Relaxed surfaces of KInTe2 (I4/mcm)

Miller indices refer to the conventional cell with roughly a = 8.6 Å, c = 7.3 Å. A slab's termination, or an adsorbate's site, needn't be the most stable one. Unless it was free, the lattice is the bulk crystal's, which may come from another functional.

A (411) slab (12 In, 12 K and 24 Te atoms), relaxed in r2SCAN+rVV10:
48
Lattice="11.3017 0 0 -3.8544 11.9585 0 0 0 27.7238" pbc="T T F"
Te 6.231 11.856 7.826
Te -0.316 11.302 7.999
K 4.167 3.072 8.383
In 9.789 2.351 9.055
In 1.202 0.147 9.303
Te 7.584 3.789 9.403
K 6.67 0.326 9.477
Te -0.24 6.799 9.665
Te 1.057 2.919 9.927
Te 4.452 6.133 10.061
In -0.277 9.547 10.215
K 5.35 9.63 10.506
K 7.8 6.894 11.289
In 2.026 6.963 11.276
Te -2.621 10.422 11.568
Te 4.414 1.69 11.822
Te 2.047 9.748 11.841
Te 9.173 0.868 12.144
In 4.465 4.475 12.348
K -1.211 4.412 12.371
In 6.8 1.845 13.314
K 1.177 1.801 13.409
Te 2.102 5.353 13.605
Te 5.392 8.342 13.812
Te 6.808 4.6 13.912
Te -1.204 7.589 14.118
K -0.278 11.142 14.315
In 5.4 11.097 14.41
K 2.109 8.53 15.353
In 7.735 8.467 15.376
Te 6.882 0.116 15.58
Te 10.153 3.194 15.883
Te -3.516 11.253 15.902
Te 3.519 2.521 16.156
In -1.128 5.979 16.448
K 4.4 6.048 16.435
K 6.85 3.313 17.218
In 1.175 3.395 17.509
Te 7.748 6.81 17.663
Te -0.159 10.024 17.797
Te 1.138 6.143 18.059
K 9.385 0.658 18.247
Te 4.616 9.154 18.321
In 3.551 0.837 18.421
In 2.411 10.591 18.669
K 8.033 9.87 19.341
Te 1.214 1.64 19.725
Te 5.968 1.086 19.898

A (512) slab (14 In, 14 K and 28 Te atoms), relaxed in r2SCAN+rVV10:
56
Lattice="12.5643 0 0 -0.2608 14.0855 0 0 0 26.4755" pbc="T T F"
Te 8.96 13.694 7.743
K 7.51 3.156 7.817
Te 1.713 3.664 8.323
Te 4.763 1.282 8.856
Te 9.869 5.54 9.235
In 6.598 13.788 9.181
In -0.041 5.571 9.284
Te 5.906 5.829 9.32
K 11.029 2.14 9.492
K 4.448 9.221 9.454
Te 11.177 9.866 9.742
In 9.587 12.138 10.032
In 3.309 5.111 10.145
Te 1.662 7.411 10.475
K 8.081 8.214 10.895
Te 6.913 11.646 10.938
Te 2.797 11.89 10.895
K 1.89 1.228 10.998
Te 8.042 2.013 11.387
In 0.142 11.271 11.609
In 6.49 4.365 11.68
Te 11.123 13.61 11.914
Te 12.386 3.908 12.395
K 5.017 0.398 12.534
K 11.176 7.343 12.467
Te 3.879 3.827 12.593
Te 4.954 8.18 12.923
In 9.739 3.383 13.21
In 3.347 10.485 13.266
Te 8.132 5.687 13.552
Te 9.207 10.04 13.883
K 8.069 13.469 13.941
K 1.91 6.525 14.008
Te 0.7 9.96 14.081
Te 1.962 0.257 14.562
In 6.596 9.503 14.795
In 0.379 2.597 14.866
Te 5.043 11.854 15.088
Te 6.173 2.221 15.537
K 11.195 12.64 15.478
Te 10.289 1.977 15.58
K 5.005 5.653 15.58
Te 11.424 6.456 16.001
In 9.777 8.756 16.33
In 3.498 1.729 16.443
Te 1.909 4.002 16.734
K 8.638 4.646 17.021
K 2.057 11.727 16.983
Te 7.18 8.039 17.156
In 0.562 8.297 17.191
Te 3.217 8.327 17.241
In 6.488 0.08 17.294
Te 8.323 12.586 17.62
Te 11.373 10.203 18.153
Te 4.126 0.173 18.733
K 5.576 10.711 18.659

A (312) slab (10 In, 10 K and 20 Te atoms), relaxed in r2SCAN+rVV10:
40
Lattice="7.1019 0 0 0.4614 17.4838 0 0 0 26.4819" pbc="T T F"
K 5.059 14.423 7.717
Te 4.507 0.393 8.352
Te 1.345 14.708 8.418
Te 6.362 11.33 9.067
Te 2.558 8.266 9.189
In 2.68 16.982 9.298
In 5.2 8.987 9.556
K 6.211 3.274 9.775
K 2.818 11.887 9.951
Te 2.579 3.697 10.632
Te 6.269 6.703 10.732
In 3.462 6.339 11.015
In 7.347 15.082 11.029
Te 4.57 14.802 11.349
Te 0.734 0.234 11.521
K 4.336 0.894 12.108
K 0.937 9.651 12.135
Te 4.502 10.222 12.779
Te 1.121 13.193 12.929
In 5.432 12.841 13.217
In 1.67 4.093 13.265
Te 5.981 3.741 13.553
Te 2.6 6.711 13.703
K 6.165 7.283 14.347
K 2.766 16.04 14.374
Te 6.368 16.7 14.961
Te 2.531 2.132 15.133
In 6.857 1.851 15.453
In 3.64 10.595 15.467
Te 0.833 10.231 15.75
Te 4.523 13.237 15.85
K 4.284 5.046 16.531
K 0.89 13.66 16.707
In 1.902 7.946 16.925
In 4.884 17.435 17.184
Te 4.543 8.668 17.293
Te 0.74 5.604 17.415
Te 5.757 2.226 18.064
Te 2.595 16.541 18.13
K 2.043 2.51 18.765

A (413) slab (14 In, 14 K and 28 Te atoms), relaxed in r2SCAN+rVV10:
56
Lattice="7.1019 0 0 2.3522 24.0707 0 0 0 25.8731" pbc="T T F"
K 5.054 14.674 7.663
Te 4.509 5.052 7.878
Te 4.971 18.162 8.006
Te 0.742 1.994 8.11
K 1.036 5.789 8.302
Te 8.444 15.015 8.349
In 3.397 2.716 8.406
In 2.684 17.354 9.03
K 6.699 21.14 9.16
Te 6.367 11.712 9.26
Te 4.408 0.544 9.832
Te 2.556 8.735 9.767
In 5.225 9.444 10.031
Te 3.064 21.649 9.989
In 1.598 0.245 10.119
K 2.817 12.367 10.152
K 6.154 3.673 10.865
In 7.342 15.62 10.916
Te 8.297 18.287 11.173
Te 4.567 15.368 11.26
Te 6.328 7.274 11.379
Te 2.546 4.271 11.556
In 3.522 6.89 11.681
K 4.803 18.991 11.705
K 8.04 10.321 12.57
In 9.244 22.279 12.568
Te 0.709 0.861 12.769
Te 6.455 21.945 12.889
Te 8.21 13.916 12.984
Te 4.502 10.93 13.105
K 4.273 1.47 13.303
In 5.422 13.582 13.306
In 1.689 4.901 14.192
K 2.76 16.871 14.168
Te 2.665 7.52 14.317
Te 5.985 4.516 14.494
Te 2.997 20.493 14.613
Te 6.368 17.574 14.7
K 6.159 8.117 15.008
In 7.323 20.241 14.957
K 4.746 23.494 15.721
In 7.088 2.347 15.842
In 3.613 11.546 15.754
Te 4.5 14.213 15.884
Te 7.905 11.246 16.041
Te 2.655 3.055 16.106
Te 5.946 0.079 16.613
K 7.966 14.722 16.713
In 4.88 18.507 16.843
In 1.814 9.075 17.467
Te 6.221 20.846 17.524
K 4.175 6.002 17.571
Te 4.469 9.796 17.763
Te 2.593 17.699 17.867
Te 0.702 6.739 17.995
K 2.509 21.187 18.21

A (101) slab (6 In, 6 K and 12 Te atoms), relaxed in r2SCAN+rVV10:
24
Lattice="7.1019 0 0 -1.8908 6.8455 0 0 0 30.3237" pbc="T T F"
Te 4.458 3.948 7.576
K 0.824 4.832 7.884
Te 1.149 1.138 8.626
In 5.567 1.842 8.7
Te 4.531 0.065 10.575
K 2.819 3.347 10.899
In -1.651 6.653 10.946
Te -0.69 4.053 11.374
Te 1.16 1.013 13.34
K 4.704 1.819 13.764
In 0.228 5.241 13.785
Te 3.02 5.03 14.169
Te -0.667 3.991 16.155
In 2.124 3.78 16.538
K 6.64 0.358 16.56
Te 3.083 1.163 16.984
Te 3.042 4.969 18.949
In 4.003 2.369 19.377
K -0.467 5.675 19.425
Te -0.288 2.111 19.749
In 5.777 0.335 21.623
Te 3.094 1.038 21.698
K 1.529 4.19 22.439
Te 4.996 5.074 22.748

A (112) slab (8 In, 8 K and 16 Te atoms), relaxed in r2SCAN+rVV10:
32
Lattice="7.1019 0 0 0 12.1669 0 0 0 28.1159" pbc="T T F"
K 0.972 12.126 7.531
Te 4.542 0.877 7.591
Te 2.604 9.069 8.647
In 5.58 2.277 9.561
Te 1.163 2.928 9.844
In 4.948 9.158 9.837
K 2.61 6.099 10.56
K 2.79 12.076 10.831
Te 6.292 6.977 10.909
Te 6.4 11.266 10.917
Te 4.539 3.022 12.032
In 0.243 3.036 12.518
In 0.244 9.083 12.478
Te 3.012 9.11 12.952
Te 1.201 5.212 14.019
K 4.709 6.084 14.004
K 4.745 -0.001 14.112
Te 1.151 0.871 14.097
Te 6.442 9.14 15.164
In 2.109 3.047 15.598
In 2.108 9.168 15.638
Te 4.915 3.061 16.084
Te 3.054 6.985 17.199
Te 3.162 11.273 17.207
K 6.664 6.174 17.285
K 6.844 12.151 17.556
Te 1.189 3.155 18.271
In 4.506 9.092 18.279
In 3.875 3.807 18.554
Te 6.85 9.181 19.469
Te 4.912 5.207 20.525
K 1.38 6.125 20.585

A (413) slab (14 In, 14 K and 28 Te atoms), relaxed in r2SCAN+rVV10:
56
Lattice="7.1019 0 0 2.3522 24.0707 0 0 0 27.4597" pbc="T T F"
Te 4.548 5.078 7.83
Te 0.782 2.004 8.069
K 1.08 5.828 8.271
In 3.43 2.747 8.352
K 6.822 21.236 9.301
Te 6.4 11.755 9.419
Te 2.626 8.763 9.746
Te 4.454 0.596 9.799
K 2.919 12.493 9.924
In 5.311 9.429 9.997
Te 3.141 21.661 9.953
In 1.646 0.271 10.09
K 6.192 3.686 10.824
Te 8.228 18.349 10.864
Te 6.362 7.256 11.384
Te 4.417 15.396 11.398
Te 2.581 4.288 11.519
In 7.092 16.086 11.639
In 3.554 6.908 11.66
K 4.672 19.031 11.781
K 8.029 10.363 12.504
In 9.272 22.263 12.56
Te 0.731 0.857 12.724
Te 6.468 22.008 12.85
Te 8.19 13.93 13.006
Te 4.426 10.923 13.157
K 4.3 1.491 13.267
In 5.386 13.546 13.309
In 1.716 4.904 14.15
K 2.802 16.958 14.192
Te 2.676 7.526 14.303
Te 6.014 4.52 14.454
Te 2.986 20.512 14.61
Te 6.371 17.593 14.735
In 7.284 20.257 14.9
K 6.175 8.087 14.955
K 4.782 23.489 15.678
In 7.112 2.363 15.82
In 3.548 11.541 15.8
Te 4.521 14.162 15.94
Te 2.685 3.054 16.062
Te 7.841 11.194 16.076
Te 5.976 0.101 16.596
K 8.012 14.764 16.635
In 5.456 18.179 17.369
K 4.183 5.956 17.536
In 1.791 9.021 17.463
Te 6.313 20.86 17.507
Te 4.476 9.687 17.713
Te 2.648 17.854 17.66
Te 0.702 6.695 18.041
K 2.632 21.285 18.158
In 3.672 15.703 19.108
K 6.022 12.622 19.188
Te 6.32 16.446 19.391
Te 2.554 13.372 19.63

A (213) slab (10 In, 10 K and 20 Te atoms), relaxed in r2SCAN+rVV10:
40
Lattice="7.1019 0 0 -1.8908 18.5183 0 0 0 25.7457" pbc="T T F"
Te 0.979 15.058 7.398
Te 4.54 4.98 7.904
K 0.978 5.774 7.988
In 3.247 14.873 8.683
K 0.874 11.895 8.975
In 5.574 3.204 9.549
Te 4.527 12.537 9.488
Te 1.139 2.467 9.736
Te 2.502 8.611 9.735
K 0.799 17.655 9.793
Te 4.51 16.845 10.184
In 4.909 8.394 10.823
K 2.773 5.285 11.266
In 5.457 14.447 11.343
Te 6.376 6.116 11.48
Te 4.519 1.996 11.835
Te 1.129 14.375 11.759
In 0.198 1.878 12.348
Te -0.798 10.328 12.254
K 2.769 11.245 12.385
In 0.263 7.984 13.398
K 2.903 17.136 13.361
Te -0.632 18.053 13.492
Te 3.044 7.866 13.911
Te 4.544 14.006 13.986
Te 1.188 3.747 14.265
In 0.215 13.934 14.403
K 4.79 4.577 14.48
In 2.654 1.468 14.922
Te 1.162 11.536 15.562
Te 5.061 1.251 16.011
Te -0.677 7.395 16.009
K 4.873 10.726 15.953
In 1.99 6.659 16.197
Te 1.145 15.844 16.258
K 4.798 16.486 16.771
In 2.425 13.507 17.062
K 6.585 4.089 17.758
Te 3.024 4.883 17.842
Te 4.693 13.323 18.348

A (314) slab (14 In, 14 K and 28 Te atoms), relaxed in r2SCAN+rVV10 with the first 22 atoms held:
56
Lattice="7.1019 0 0 3.3202 25.1305 0 0 0 27.7178" pbc="T T F"
Te 6.34 20.502 12.024
Te 4.496 16.418 12.117
K 2.836 4.714 12.339
K 8.047 17.28 12.339
Te 6.387 5.576 12.561
Te 4.544 1.492 12.654
In 0.231 1.377 13.099
In 5.442 13.942 13.099
Te 8.23 13.827 13.544
Te 6.387 9.743 13.637
K 2.836 10.605 13.859
K 8.047 23.17 13.859
Te 4.496 24.032 14.081
Te 2.653 19.947 14.174
In 7.333 7.268 14.619
In 5.442 19.833 14.619
Te 3.019 7.153 15.063
Te 1.176 3.068 15.156
K 4.727 3.93 15.379
K 2.836 16.495 15.379
Te 6.387 17.357 15.601
Te 4.544 13.273 15.694
K 4.277 24.733 7.528
Te 4.532 0.487 7.808
Te 5.943 21.46 7.861
K 6.032 18.072 9.032
In 8.301 21.276 9.014
Te 7.831 14.826 9.416
Te 2.553 18.904 9.54
In 5.56 1.422 10.045
Te 1.147 1.973 10.499
K 7.918 11.397 10.552
In 3.062 14.573 10.599
Te 9.723 23.081 10.581
K 6.113 23.898 10.674
Te 2.604 8.116 10.983
Te 4.445 12.218 11.093
In 3.571 20.587 11.564
In 4.976 7.919 12.087
In 2.587 0.725 15.631
In 7.313 13.188 16.154
Te 6.438 21.557 16.625
Te 4.96 0.528 16.734
K 4.771 9.877 17.043
Te 8.263 10.694 17.136
In 7.821 19.202 17.118
Te 6.416 6.671 17.219
K 2.965 22.378 17.166
In 2.003 7.222 17.673
Te 8.33 14.87 18.178
Te 3.053 18.949 18.301
In 2.583 12.499 18.704
K 4.852 15.703 18.686
Te 3.031 8.157 19.91
Te 4.94 12.315 19.857
K 6.606 9.042 20.19

A (314) slab (22 In, 22 K and 44 Te atoms), relaxed in r2SCAN+rVV10 with the first 22 atoms held:
88
Lattice="7.1019 0 0 3.3202 25.1305 0 0 0 33.7966" pbc="T T F"
Te 3.019 7.153 15.063
Te 1.176 3.068 15.156
K 4.727 3.93 15.379
K 2.836 16.495 15.379
Te 6.387 17.357 15.601
Te 4.544 13.273 15.694
In 2.121 0.593 16.138
In 7.333 13.158 16.138
Te 4.91 0.478 16.583
Te 6.387 21.524 16.676
K 4.727 9.821 16.898
K 9.938 22.386 16.898
Te 8.278 10.682 17.121
Te 6.435 6.598 17.214
In 2.121 6.483 17.658
In 7.333 19.049 17.658
Te 3.019 18.934 18.103
Te 8.278 14.85 18.196
K 6.618 3.146 18.418
K 4.727 15.711 18.418
Te 3.067 4.008 18.64
Te 4.544 25.054 18.733
K 4.292 24.693 7.538
Te 4.549 0.456 7.817
Te 5.953 21.436 7.859
K 6.016 18.054 8.995
In 8.307 21.245 9.025
Te 7.824 14.819 9.399
Te 2.559 18.877 9.551
In 5.585 1.353 10.064
Te 1.167 1.918 10.503
K 7.882 11.413 10.51
In 3.049 14.576 10.608
Te 9.734 23.047 10.59
K 6.121 23.856 10.691
Te 2.595 8.209 10.93
Te 4.432 12.22 11.088
In 3.588 20.554 11.576
K 2.591 4.819 12.011
Te 6.355 20.446 12.024
Te 4.473 16.423 12.123
In 4.908 7.925 12.154
K 7.963 17.244 12.271
Te 4.541 1.475 12.64
Te 6.288 5.565 12.605
In 0.242 1.366 13.122
In 5.452 13.93 13.09
Te 8.222 13.804 13.528
Te 6.36 9.759 13.658
K 2.739 10.599 13.799
K 8.038 23.163 13.848
Te 4.494 24.015 14.087
Te 2.657 19.934 14.171
In 7.349 7.263 14.606
In 5.438 19.829 14.636
In 2.126 12.378 19.161
In 7.317 24.944 19.191
Te 4.906 12.273 19.626
Te 3.069 8.192 19.709
K 6.627 9.043 19.949
K 4.824 21.608 19.998
Te 8.305 22.448 20.139
Te 6.443 18.403 20.268
In 4.001 5.71 20.675
In 9.213 18.276 20.707
Te 5.057 1.511 21.191
Te 6.804 5.602 21.157
K 6.702 14.963 21.526
In 9.758 24.281 21.643
Te 3.09 15.783 21.673
K 1.652 2.257 21.786
Te 8.31 11.76 21.773
In 3.975 11.652 22.221
Te 3.131 19.987 22.708
Te 4.968 23.997 22.867
K 1.443 8.35 23.105
Te 4.931 9.159 23.206
In 4.515 17.63 23.189
Te 3.076 5.158 23.294
K 6.783 20.794 23.287
In 5.76 5.723 23.732
Te 5.004 13.329 24.245
Te 6.841 17.387 24.398
In 6.358 10.961 24.772
K 8.649 14.153 24.801
Te 1.61 10.77 25.937
Te 6.796 6.62 25.979
K 3.271 7.514 26.259
